Relaxed structures: Rb2AgTiF6

In Rb2AgTiF6, every Rb atom was replaced by K, Cs or Tl. Each began in the structure of Rb2AgTiF6, and the atoms and the lattice relaxed within its symmetry.

Rb2AgTiF6 (Fm-3m), spin-polarized, relaxed in PBE (Quantum ESPRESSO):
{"group": "Fm-3m", "cell": {"a": 8.898}, "sites": [["Ag", "4b", 0, 0, 0.5], ["F", "24e", 0, 0, 0.2236], ["Rb", "8c", 0.25, 0.25, 0.25], ["Ti", "4a", 0, 0, 0]]}

Rb2AgTiF6 (Fm-3m), spin-polarized, relaxed in PBEsol (VASP):
{"group": "Fm-3m", "cell": {"a": 8.698}, "sites": [["Ag", "4b", 0, 0, 0.5], ["F", "24e", 0, 0, 0.2262], ["Rb", "8c", 0.25, 0.25, 0.25], ["Ti", "4a", 0, 0, 0]]}

K2AgTiF6 (Fm-3m), unstable to distortion according to a learned potential, relaxed in PBE (Quantum ESPRESSO) (doubtful: the cells may be in different spin or electronic states, so their differences needn't come from the stated change):
{"group": "Fm-3m", "cell": {"a": 8.84}, "sites": [["Ag", "4b", 0, 0, 0.5], ["F", "24e", 0, 0, 0.2225], ["K", "8c", 0.25, 0.25, 0.25], ["Ti", "4a", 0, 0, 0]]}

K2AgTiF6 (Fm-3m), unstable to distortion according to a learned potential, relaxed in PBEsol (VASP) (doubtful: the cells may be in different spin or electronic states, so their differences needn't come from the stated change):
{"group": "Fm-3m", "cell": {"a": 8.648}, "sites": [["Ag", "4b", 0, 0, 0.5], ["F", "24e", 0, 0, 0.2253], ["K", "8c", 0.25, 0.25, 0.25], ["Ti", "4a", 0, 0, 0]]}

Cs2AgTiF6 (Fm-3m), spin-polarized, relaxed in PBE (Quantum ESPRESSO):
{"group": "Fm-3m", "cell": {"a": 9.063}, "sites": [["Ag", "4b", 0, 0, 0.5], ["Cs", "8c", 0.25, 0.25, 0.25], ["F", "24e", 0, 0, 0.2208], ["Ti", "4a", 0, 0, 0]]}

Cs2AgTiF6 (Fm-3m), spin-polarized, relaxed in PBEsol (VASP):
{"group": "Fm-3m", "cell": {"a": 8.836}, "sites": [["Ag", "4b", 0, 0, 0.5], ["Cs", "8c", 0.25, 0.25, 0.25], ["F", "24e", 0, 0, 0.224], ["Ti", "4a", 0, 0, 0]]}

Tl2AgTiF6 (Fm-3m), unstable to distortion according to a learned potential, relaxed in PBEsol (VASP) (doubtful: the cells may be in different spin or electronic states, so their differences needn't come from the stated change):
{"group": "Fm-3m", "cell": {"a": 8.763}, "sites": [["Ag", "4b", 0, 0, 0.5], ["F", "24e", 0, 0, 0.2179], ["Ti", "4a", 0, 0, 0], ["Tl", "8c", 0.25, 0.25, 0.25]]}

Cs2AgTiF6 (Fm-3m), held on the lattice of Rb2AgTiF6, spin-polarized, relaxed in PBE (Quantum ESPRESSO):
{"group": "Fm-3m", "cell": {"a": 8.898}, "sites": [["Ag", "4b", 0, 0, 0.5], ["Cs", "8c", 0.25, 0.25, 0.25], ["F", "24e", 0, 0, 0.2235], ["Ti", "4a", 0, 0, 0]]}

Cs2AgTiF6 (Fm-3m), held on the lattice of Rb2AgTiF6, spin-polarized, relaxed in PBEsol (VASP):
{"group": "Fm-3m", "cell": {"a": 8.698}, "sites": [["Ag", "4b", 0, 0, 0.5], ["Cs", "8c", 0.25, 0.25, 0.25], ["F", "24e", 0, 0, 0.226], ["Ti", "4a", 0, 0, 0]]}
